Relaxed structures from a DFT study of W at the (10-13)[1-210] symmetric tilt grain boundary in hcp Ru

They can include metastable forms and reference structures, such as a clean host or a free molecule. Learned potentials proposed many of the starting structures, and made any amorphous part.

A bicrystal and its third vector (Ru131W), relaxed in r2SCAN:
132
Lattice="8.1123 0 0 4.0562 8.2173 0 0 0 26.9737" pbc="T T T"
Ru 2.028 3.549 0
Ru 4.732 3.549 0
Ru 7.436 3.549 0
Ru 4.733 7.321 0
Ru 7.436 7.319 0
Ru 10.139 7.321 0
Ru 2.027 1.071 1.257
Ru 4.733 1.071 1.257
Ru 7.436 1.071 1.258
Ru 3.38 5.487 1.334
Ru 6.084 5.485 1.333
Ru 8.788 5.485 1.333
Ru 3.38 3.082 2.322
Ru 6.083 3.081 2.326
Ru 8.788 3.08 2.326
Ru 4.732 7.54 2.619
Ru 7.436 7.541 2.619
Ru 10.14 7.54 2.619
Ru 4.732 5.098 3.578
Ru 7.436 5.099 3.577
Ru 10.14 5.099 3.578
Ru 2.029 1.344 3.843
Ru 4.731 1.344 3.843
Ru 7.436 1.345 3.842
Ru 6.084 7.101 4.821
Ru 8.788 7.101 4.821
Ru 11.492 7.103 4.818
Ru 3.38 3.336 5.003
Ru 6.084 3.336 5.003
Ru 8.789 3.336 5.003
Ru 0.676 0.894 6.035
Ru 3.38 0.891 6.038
Ru 6.084 0.894 6.035
Ru 4.731 5.329 6.228
Ru 7.436 5.33 6.231
Ru 10.142 5.329 6.228
Ru 2.027 2.888 7.251
Ru 4.732 2.888 7.251
Ru 7.436 2.889 7.252
Ru 6.084 7.326 7.448
Ru 8.788 7.326 7.447
Ru 11.493 7.327 7.443
Ru 3.38 4.885 8.476
Ru 6.085 4.88 8.473
Ru 8.787 4.88 8.473
Ru 0.676 1.114 8.661
Ru 3.381 1.111 8.66
Ru 6.086 1.114 8.661
Ru 4.731 6.877 9.637
Ru 7.436 6.872 9.646
Ru 10.141 6.877 9.637
Ru 2.029 3.123 9.903
Ru 4.732 3.123 9.903
Ru 7.436 3.116 9.91
Ru 2.024 0.68 10.856
Ru 4.736 0.68 10.856
Ru 7.436 0.674 10.87
Ru 3.38 5.131 11.162
Ru 6.08 5.133 11.151
Ru 8.794 5.133 11.151
Ru 6.092 2.718 12.147
Ru 8.78 2.719 12.147
Ru 3.379 2.731 12.151
Ru 4.74 7.142 12.228
Ru 10.135 7.142 12.228
Ru 7.437 7.16 12.226
Ru 2.037 0.89 13.487
Ru 4.723 0.89 13.487
Ru 7.436 0.896 13.487
Ru 4.718 4.664 13.488
W 7.436 4.722 13.487
Ru 10.154 4.664 13.488
Ru 4.738 7.144 14.747
Ru 10.133 7.143 14.747
Ru 7.435 7.161 14.748
Ru 3.381 2.729 14.824
Ru 6.093 2.717 14.828
Ru 8.78 2.717 14.828
Ru 3.38 5.131 15.813
Ru 6.079 5.132 15.823
Ru 8.793 5.132 15.823
Ru 2.024 0.68 16.119
Ru 4.736 0.68 16.119
Ru 7.436 0.674 16.105
Ru 2.028 3.123 17.071
Ru 4.731 3.123 17.071
Ru 7.436 3.117 17.064
Ru 4.731 6.876 17.338
Ru 7.436 6.871 17.328
Ru 10.141 6.876 17.338
Ru 0.674 1.114 18.313
Ru 3.379 1.111 18.314
Ru 6.084 1.114 18.313
Ru 3.38 4.885 18.499
Ru 6.085 4.88 18.503
Ru 8.787 4.88 18.503
Ru 6.084 7.327 19.526
Ru 8.788 7.327 19.526
Ru 11.492 7.328 19.531
Ru 2.028 2.887 19.724
Ru 4.733 2.887 19.724
Ru 7.436 2.889 19.723
Ru 4.73 5.33 20.746
Ru 7.436 5.33 20.743
Ru 10.141 5.33 20.746
Ru 0.676 0.893 20.94
Ru 3.38 0.89 20.937
Ru 6.084 0.893 20.94
Ru 3.38 3.337 21.97
Ru 6.084 3.337 21.97
Ru 8.789 3.337 21.97
Ru 6.085 7.101 22.153
Ru 8.788 7.101 22.153
Ru 11.493 7.103 22.156
Ru 2.029 1.345 23.131
Ru 4.731 1.345 23.131
Ru 7.436 1.345 23.132
Ru 4.732 5.099 23.397
Ru 7.436 5.099 23.398
Ru 10.14 5.099 23.397
Ru 4.732 7.541 24.354
Ru 7.436 7.542 24.355
Ru 10.14 7.541 24.354
Ru 6.084 3.081 24.648
Ru 8.789 3.081 24.648
Ru 3.38 3.083 24.652
Ru 3.38 5.487 25.639
Ru 6.084 5.485 25.64
Ru 8.788 5.485 25.64
Ru 2.027 1.071 25.718
Ru 4.733 1.071 25.718
Ru 7.436 1.071 25.717

A bicrystal and its third vector (Ru87W), relaxed in r2SCAN:
88
Lattice="5.4082 0 0 1.352 8.2173 0 0 0.0001 26.9756" pbc="T T T"
Ru 2.027 3.547 0.001
Ru 4.732 3.549 0.001
Ru 2.029 7.319 0.002
Ru 4.734 7.32 0.002
Ru 2.028 1.072 1.256
Ru 4.734 1.072 1.257
Ru 3.381 5.486 1.334
Ru 6.085 5.485 1.334
Ru 0.677 3.082 2.326
Ru 3.381 3.082 2.326
Ru 2.029 7.54 2.62
Ru 4.732 7.541 2.62
Ru 2.029 5.098 3.578
Ru 4.732 5.098 3.577
Ru 2.028 1.345 3.844
Ru 4.733 1.344 3.844
Ru 3.381 7.101 4.819
Ru 6.085 7.101 4.818
Ru 0.677 3.337 5.005
Ru 3.38 3.336 5.003
Ru 0.677 0.895 6.036
Ru 3.382 0.891 6.04
Ru 2.029 5.33 6.225
Ru 4.732 5.331 6.231
Ru 2.028 2.887 7.249
Ru 4.733 2.89 7.254
Ru 3.382 7.33 7.445
Ru 6.083 7.326 7.446
Ru 3.382 4.884 8.471
Ru 6.083 4.881 8.469
Ru 0.675 1.114 8.661
Ru 3.381 1.114 8.665
Ru 2.03 6.886 9.635
Ru 4.731 6.868 9.647
Ru 2.028 3.123 9.898
Ru 4.732 3.123 9.912
Ru 2.021 0.678 10.858
Ru 4.739 0.683 10.861
Ru 3.369 5.133 11.156
Ru 6.094 5.132 11.153
Ru 0.67 2.72 12.147
Ru 3.385 2.717 12.148
Ru 2.028 7.142 12.231
Ru 4.731 7.158 12.229
Ru 2.033 0.894 13.489
Ru 4.724 0.897 13.489
Ru 2.028 4.674 13.49
W 4.732 4.716 13.489
Ru 2.028 7.142 14.747
Ru 4.732 7.158 14.75
Ru 0.67 2.72 14.831
Ru 3.385 2.717 14.831
Ru 3.369 5.133 15.823
Ru 6.094 5.132 15.826
Ru 2.021 0.679 16.12
Ru 4.739 0.683 16.118
Ru 2.027 3.123 17.081
Ru 4.732 3.123 17.066
Ru 2.03 6.887 17.344
Ru 4.73 6.868 17.331
Ru 0.674 1.115 18.318
Ru 3.38 1.114 18.314
Ru 3.382 4.885 18.508
Ru 6.082 4.881 18.51
Ru 3.381 7.33 19.533
Ru 6.082 7.327 19.533
Ru 2.028 2.887 19.729
Ru 4.733 2.891 19.724
Ru 4.732 5.332 20.748
Ru 2.028 5.33 20.754
Ru 0.676 0.895 20.943
Ru 3.381 0.891 20.939
Ru 0.676 3.337 21.974
Ru 3.38 3.336 21.975
Ru 3.381 7.101 22.159
Ru 6.085 7.101 22.16
Ru 2.028 1.345 23.135
Ru 4.733 1.344 23.135
Ru 2.029 5.099 23.401
Ru 4.732 5.098 23.402
Ru 2.028 7.54 24.359
Ru 4.732 7.541 24.359
Ru 0.677 3.083 24.652
Ru 3.381 3.082 24.653
Ru 3.381 5.486 25.645
Ru 6.085 5.486 25.645
Ru 2.028 1.072 25.722
Ru 4.733 1.072 25.722

A bicrystal and its third vector (Ru43W), relaxed in r2SCAN:
{"group": "Amm2", "cell": {"a": 27.002, "b": 2.704, "c": 16.435}, "sites": [["Ru", "2a", 0, 0, 0.8038], ["Ru", "2b", 0.5, 0, 0.1957], ["Ru", "2b", 0.5, 0, 0.966], ["Ru", "4c", 0.0469, 0, 0.1853], ["Ru", "4c", 0.0503, 0, 0.4143], ["Ru", "4c", 0.0872, 0, 0.5622], ["Ru", "4c", 0.0979, 0, 0.7917], ["Ru", "4c", 0.133, 0, 0.9401], ["Ru", "4c", 0.1429, 0, 0.1686], ["Ru", "4c", 0.1792, 0, 0.3177], ["Ru", "4c", 0.1867, 0, 0.5474], ["Ru", "4c", 0.2244, 0, 0.6963], ["Ru", "4c", 0.2314, 0, 0.926], ["Ru", "4c", 0.2695, 0, 0.0745], ["Ru", "4c", 0.2763, 0, 0.3045], ["Ru", "4c", 0.3147, 0, 0.4532], ["Ru", "4c", 0.3216, 0, 0.6823], ["Ru", "4c", 0.3577, 0, 0.8321], ["Ru", "4c", 0.3676, 0, 0.0605], ["Ru", "4c", 0.403, 0, 0.2091], ["Ru", "4c", 0.4139, 0, 0.4378], ["Ru", "4c", 0.4507, 0, 0.5841], ["Ru", "4c", 0.4535, 0, 0.8155], ["W", "2a", 0, 0, 0.0371]]}
